Relaxed structures: Pbam PbZrO3(001) on Pnnm RuP2(101)

1 cell of PbZrO3(001) on 2 of RuP2(101), with [100] along [10-1]; the film is strained by −0.2% and −0.3% in the plane and +0.3% along its normal. The learned potential PET-MAD placed the film on the substrate, for up to three pairs of terminations. DFT then relaxed up to 6 Å on each side of the interface, with the rest of the substrate held and the rest of the film rigid, and the same atoms of each slab alone.

The strained slab of Pbam PbZrO3(001) alone (72 O, 24 Pb and 24 Zr atoms), relaxed in r2SCAN+rVV10:
120
Lattice="5.8654 0 0 0 11.7828 0 0 0 36" pbc="T T F"
Pb 0.26 0.131 6.593
Pb 3.828 2.815 6.593
Pb 0.895 6.022 6.595
Pb 3.188 8.71 6.586
O 3.922 0.523 6.707
O 0.164 2.422 6.706
O 3.097 6.42 6.707
O 0.987 8.316 6.706
O 4.625 4.156 8.393
O 1.694 4.68 8.394
O 2.403 10.038 8.396
O 5.334 10.579 8.398
O 2.035 1.464 8.712
Zr 0.592 2.952 8.667
Zr 3.526 5.886 8.667
O 4.977 7.365 8.715
Zr 0.561 8.844 8.667
Zr 3.493 11.777 8.667
O 4.969 1.476 9.186
O 2.04 7.361 9.187
O 0.43 3.322 10.73
O 3.366 5.515 10.731
O 0.725 9.217 10.731
O 3.655 11.404 10.731
Pb 0.288 0.035 10.751
Pb 3.799 2.913 10.755
Pb 0.865 5.928 10.754
Pb 3.221 8.804 10.75
O 4.972 1.477 12.4
O 2.043 7.363 12.399
O 2.038 1.467 12.604
O 4.976 7.367 12.607
Zr 3.461 0.005 12.785
Zr 0.626 2.941 12.786
Zr 3.56 5.897 12.785
Zr 0.529 8.833 12.785
O 4.8 4.288 13.05
O 1.867 4.549 13.052
O 2.222 10.177 13.053
O 5.155 10.444 13.053
O 3.801 0.353 14.843
O 0.285 2.595 14.843
Pb 3.747 3 14.842
Pb 0.818 5.839 14.843
O 3.218 6.243 14.844
O 0.869 8.486 14.844
Pb 3.273 8.892 14.844
Pb 0.339 11.73 14.842
O 4.797 4.284 16.636
O 1.864 4.553 16.638
O 2.224 10.176 16.636
O 5.155 10.444 16.633
Zr 3.462 0.005 16.902
Zr 0.626 2.94 16.901
Zr 3.56 5.897 16.901
Zr 0.528 8.833 16.902
O 2.039 1.469 17.08
O 4.977 7.365 17.083
O 4.972 1.476 17.289
O 2.045 7.365 17.288
Pb 0.298 0.036 18.954
Pb 3.789 2.919 18.953
O 0.43 3.31 18.954
O 3.365 5.526 18.953
Pb 0.857 5.921 18.953
Pb 3.232 8.802 18.953
O 0.725 9.207 18.954
O 3.655 11.415 18.953
O 4.972 1.477 20.62
O 2.043 7.363 20.619
O 2.038 1.467 20.824
O 4.976 7.367 20.827
Zr 3.461 0.005 21.005
Zr 0.626 2.941 21.006
Zr 3.56 5.897 21.005
Zr 0.529 8.833 21.005
O 4.8 4.288 21.271
O 1.867 4.549 21.272
O 2.222 10.177 21.273
O 5.155 10.444 21.274
O 3.801 0.353 23.063
O 0.285 2.595 23.063
Pb 3.747 3 23.062
Pb 0.818 5.839 23.063
O 3.218 6.243 23.064
O 0.869 8.486 23.064
Pb 3.273 8.892 23.064
Pb 0.339 11.73 23.062
O 4.797 4.284 24.856
O 1.864 4.553 24.858
O 2.224 10.176 24.856
O 5.155 10.444 24.853
Zr 3.47 0.002 25.112
Zr 0.617 2.946 25.111
Zr 3.551 5.892 25.112
Zr 0.537 8.842 25.11
O 2.042 1.472 25.25
O 4.983 7.36 25.255
O 4.975 1.474 25.591
O 2.045 7.364 25.59
O 0.593 3.253 27.189
O 3.524 5.58 27.188
O 0.565 9.136 27.19
O 3.497 11.472 27.188
Pb 0.372 0.158 27.333
Pb 3.719 2.8 27.324
Pb 0.781 6.053 27.308
Pb 3.297 8.692 27.331
O 4.974 1.473 28.848
O 2.042 7.359 28.845
Zr 0.67 3.06 29.131
Zr 3.599 5.783 29.129
Zr 0.482 8.943 29.133
Zr 3.417 11.675 29.129
O 2.037 1.464 29.157
O 4.973 7.365 29.165
O 4.916 4.301 29.435
O 1.989 4.528 29.45
O 2.107 10.188 29.434
O 5.039 10.428 29.436
